Relaxed surfaces of Cu3Ni2Al3 (R-3m)

Miller indices refer to the conventional cell with roughly a = 4.1 Å, c = 19.9 Å. A slab's termination, or an adsorbate's site, needn't be the most stable one. Unless it was free, the lattice is the bulk crystal's, which may come from another functional.

A (01-18) slab (12 Al, 12 Cu and 8 Ni atoms), relaxed in RPBE:
32
Lattice="4.1386 0 0 0 11.7547 0 0 0 20.4802" pbc="T T F"
Al 2.069 0.07 6.924
Al 2.069 8.95 6.973
Cu 0 1.506 7.133
Cu 0 4.723 7.095
Al 2.069 6.132 7.14
Cu 2.069 3.175 7.25
Ni 0 10.385 7.191
Ni 0 7.553 7.272
Cu 2.069 1.557 9.13
Al 0 3.146 9.085
Cu 2.069 10.466 9.089
Al 0 9.023 9.217
Cu 0 0.119 9.264
Ni 2.069 4.713 9.329
Al 0 6.11 9.25
Ni 2.069 7.528 9.255
Ni 0 1.702 11.225
Al 2.069 3.12 11.23
Ni 0 4.518 11.151
Cu 2.069 9.111 11.216
Al 2.069 0.208 11.263
Al 2.069 6.085 11.395
Cu 0 7.673 11.35
Cu 0 10.519 11.391
Ni 2.069 1.677 13.209
Cu 0 6.055 13.23
Al 0 3.099 13.34
Cu 2.069 7.725 13.347
Ni 2.069 10.6 13.29
Cu 2.069 4.507 13.385
Al 0 0.28 13.507
Al 0 9.16 13.556

A (01-18) slab with H added as an adsorbate (24 Al, 24 Cu, 1 H and 16 Ni atoms), relaxed in RPBE with the first 32 atoms held:
65
Lattice="8.2773 0 0 0 11.7547 0 0 0 20.4802" pbc="T T F"
Al 2.069 0.07 5.674
Al 6.208 0.07 5.674
Al 2.069 8.95 5.723
Al 6.208 8.95 5.723
Cu 0 4.723 5.845
Cu 4.139 4.723 5.845
Cu 0 1.506 5.883
Cu 4.139 1.506 5.883
Al 2.069 6.132 5.89
Al 6.208 6.132 5.89
Ni 0 10.385 5.941
Ni 4.139 10.385 5.941
Cu 2.069 3.175 6
Cu 6.208 3.175 6
Ni 0 7.553 6.022
Ni 4.139 7.553 6.022
Al 0 3.146 7.835
Al 4.139 3.146 7.835
Cu 2.069 10.466 7.839
Cu 6.208 10.466 7.839
Cu 2.069 1.557 7.88
Cu 6.208 1.557 7.88
Cu 0 0.119 8.014
Cu 4.139 0.119 8.014
Al 0 6.11 8
Al 4.139 6.11 8
Ni 2.069 7.528 8.005
Ni 6.208 7.528 8.005
Al 0 9.023 7.967
Al 4.139 9.023 7.967
Ni 2.069 4.713 8.079
Ni 6.208 4.713 8.079
Ni 0.004 4.513 9.906
Ni 4.134 4.515 9.905
Al 2.065 0.198 9.973
Al 6.209 0.208 9.998
Ni 0.007 1.695 10.001
Ni 4.129 1.692 9.996
Al 2.069 3.109 9.986
Al 6.207 3.116 9.966
Cu 2.07 9.125 9.991
Cu 6.206 9.106 9.955
Al 2.067 6.088 10.145
Al 6.208 6.088 10.14
Cu 0.001 7.671 10.093
Cu 4.136 7.668 10.088
Cu 4.139 10.524 10.145
Cu 8.274 10.518 10.147
Ni 2.063 1.618 11.988
Ni 6.201 1.702 11.957
Cu 4.139 6.064 11.979
Cu 8.272 6.06 11.978
Ni 6.2 10.57 12.029
Al 0.002 3.1 12.097
Al 4.13 3.103 12.091
Cu 2.066 4.512 12.137
Cu 6.205 4.506 12.121
Cu 2.063 7.717 12.112
Cu 6.208 7.724 12.092
Ni 2.063 10.658 12.08
Al 4.203 0.277 12.224
Al 8.204 0.276 12.224
Al 4.13 9.15 12.294
Al 0.002 9.159 12.304
H 2.282 0.272 13.02

A (01-18) slab with H added as an adsorbate (24 Al, 24 Cu, 1 H and 16 Ni atoms), relaxed in RPBE with the first 32 atoms held:
65
Lattice="8.2773 0 0 0 11.7547 0 0 0 20.4802" pbc="T T F"
Al 2.069 0.07 5.674
Al 6.208 0.07 5.674
Al 2.069 8.95 5.723
Al 6.208 8.95 5.723
Cu 0 4.723 5.845
Cu 4.139 4.723 5.845
Cu 0 1.506 5.883
Cu 4.139 1.506 5.883
Al 2.069 6.132 5.89
Al 6.208 6.132 5.89
Ni 0 10.385 5.941
Ni 4.139 10.385 5.941
Cu 2.069 3.175 6
Cu 6.208 3.175 6
Ni 0 7.553 6.022
Ni 4.139 7.553 6.022
Al 0 3.146 7.835
Al 4.139 3.146 7.835
Cu 2.069 10.466 7.839
Cu 6.208 10.466 7.839
Cu 2.069 1.557 7.88
Cu 6.208 1.557 7.88
Cu 0 0.119 8.014
Cu 4.139 0.119 8.014
Al 0 6.11 8
Al 4.139 6.11 8
Ni 2.069 7.528 8.005
Ni 6.208 7.528 8.005
Al 0 9.023 7.967
Al 4.139 9.023 7.967
Ni 2.069 4.713 8.079
Ni 6.208 4.713 8.079
Ni 4.113 4.534 9.923
Ni 8.261 4.538 9.911
Al 2.041 0.219 10.016
Al 6.172 0.209 10.007
Ni 4.104 1.717 9.962
Ni 8.253 1.708 9.958
Al 2.044 3.143 10.006
Al 6.185 3.119 9.97
Cu 2.032 9.052 10.031
Cu 6.177 9.116 9.955
Al 2.049 6.101 10.088
Cu 8.229 7.644 10.093
Cu 4.121 7.657 10.103
Cu 4.093 10.514 10.13
Cu 8.254 10.525 10.123
Al 6.199 6.079 10.163
Ni 6.164 1.68 11.95
Ni 2.027 1.687 11.968
Cu 4.164 6.058 11.986
Ni 2.023 10.598 12.037
Ni 6.159 10.598 12.025
Al 4.083 3.103 12.091
Al 8.246 3.091 12.078
Cu 6.174 4.469 12.137
Cu 8.222 6.064 12.051
Cu 6.165 7.761 12.095
Al 4.097 0.279 12.245
Al 8.233 0.28 12.248
Cu 2.018 4.58 12.205
Cu 2.012 7.627 12.214
Al 4.068 9.152 12.288
Al 8.245 9.172 12.272
H 1.444 6.102 12.979

A (01-18) slab with H added as an adsorbate (24 Al, 24 Cu, 1 H and 16 Ni atoms), relaxed in RPBE with the first 32 atoms held:
65
Lattice="8.2773 0 0 0 11.7547 0 0 0 20.4802" pbc="T T F"
Al 2.069 0.07 5.674
Al 6.208 0.07 5.674
Al 2.069 8.95 5.723
Al 6.208 8.95 5.723
Cu 0 4.723 5.845
Cu 4.139 4.723 5.845
Cu 0 1.506 5.883
Cu 4.139 1.506 5.883
Al 2.069 6.132 5.89
Al 6.208 6.132 5.89
Ni 0 10.385 5.941
Ni 4.139 10.385 5.941
Cu 2.069 3.175 6
Cu 6.208 3.175 6
Ni 0 7.553 6.022
Ni 4.139 7.553 6.022
Al 0 3.146 7.835
Al 4.139 3.146 7.835
Cu 2.069 10.466 7.839
Cu 6.208 10.466 7.839
Cu 2.069 1.557 7.88
Cu 6.208 1.557 7.88
Cu 0 0.119 8.014
Cu 4.139 0.119 8.014
Al 0 6.11 8
Al 4.139 6.11 8
Ni 2.069 7.528 8.005
Ni 6.208 7.528 8.005
Al 0 9.023 7.967
Al 4.139 9.023 7.967
Ni 2.069 4.713 8.079
Ni 6.208 4.713 8.079
Ni 0.003 4.518 9.91
Ni 4.131 4.522 9.901
Al 2.057 0.208 10.014
Al 6.198 0.203 10.001
Ni 4.109 1.695 10.025
Ni 8.269 1.703 9.974
Al 2.064 3.113 9.972
Al 6.193 3.114 9.965
Cu 2.067 9.092 9.958
Cu 6.202 9.117 9.965
Al 2.07 6.112 10.121
Al 6.208 6.083 10.143
Cu 4.147 7.669 10.092
Cu 8.264 7.671 10.095
Cu 4.124 10.52 10.141
Cu 8.276 10.51 10.135
Ni 6.211 1.676 11.938
Ni 2.069 1.691 12.013
Cu 0.008 6.066 11.987
Cu 4.167 6.064 11.985
Ni 2.084 10.564 12.021
Ni 6.22 10.595 12.04
Al 0.001 3.101 12.071
Al 4.161 3.118 12.088
Cu 6.23 4.511 12.143
Cu 2.09 4.565 12.09
Cu 2.086 7.709 12.104
Cu 6.225 7.721 12.094
Al 0.003 0.269 12.23
Al 4.151 0.268 12.258
Al 0.015 9.152 12.304
Al 4.158 9.151 12.3
H 1.113 1.851 13.243
